Relaxed surfaces of HfZr5N6 (C2/m)

Miller indices refer to the conventional cell with roughly a = 5.6 Å, b = 9.8 Å, c = 5.6 Å, beta = 109.5°. A slab's termination, or an adsorbate's site, needn't be the most stable one. Unless it was free, the lattice is the bulk crystal's, which may come from another functional.

A (131) slab (5 Hf, 30 N and 25 Zr atoms), relaxed in r2SCAN:
60
Lattice="7.2355 0 0 -2.8892 8.6841 0 0 0 24.2313" pbc="T T F"
N -2.881 8.681 7.438
N 4.323 1.479 7.47
N 1.492 2.904 7.458
N 5.756 4.329 7.461
N 2.905 5.746 7.47
N 0.004 7.233 7.536
Zr 2.158 0.731 7.652
Zr 6.513 2.163 7.667
Hf 3.625 3.614 7.66
Zr 0.731 5.048 7.656
Zr 5.056 6.51 7.651
Zr 2.193 7.964 7.657
N 2.185 0.686 9.834
Zr 4.364 1.438 9.823
Zr 1.428 2.889 9.819
N 3.615 3.612 9.793
Zr -1.434 4.332 9.82
N 0.722 5.101 9.837
Zr 2.904 5.8 9.829
N -2.128 6.522 9.831
Hf 0.004 7.231 9.83
N 2.131 7.943 9.845
Zr 4.33 8.683 9.812
N 6.513 2.167 9.885
N -0.005 0.031 12.114
Zr 2.175 0.721 12.12
N 4.371 1.459 12.115
Hf 6.514 2.167 12.116
N 1.42 2.875 12.117
Zr 3.616 3.613 12.112
N 5.797 4.303 12.118
Zr 0.731 5.062 12.114
Zr 5.069 6.509 12.116
N 0.003 7.236 12.078
Zr 2.172 7.956 12.118
N 2.9 5.782 12.154
N -0.721 2.167 14.346
Zr 7.226 0.002 14.411
N 2.177 0.722 14.439
Zr 4.363 1.446 14.412
Zr 1.428 2.896 14.408
N 3.607 3.648 14.398
Zr -1.428 4.335 14.419
N 0.771 5.076 14.386
Hf 2.898 5.788 14.401
N 5.03 6.496 14.4
Zr -0.001 7.218 14.402
N 2.181 7.917 14.395
Hf 2.167 0.72 16.571
Zr -0.721 2.172 16.565
Zr 3.634 3.603 16.579
Zr 0.71 5.054 16.575
Zr -2.153 6.508 16.58
Zr 2.171 7.97 16.575
N 2.898 5.785 16.695
N 0.036 0.006 16.77
N 4.3 1.43 16.773
N 1.469 2.855 16.762
N 5.784 4.337 16.793
N -0.002 7.272 16.761
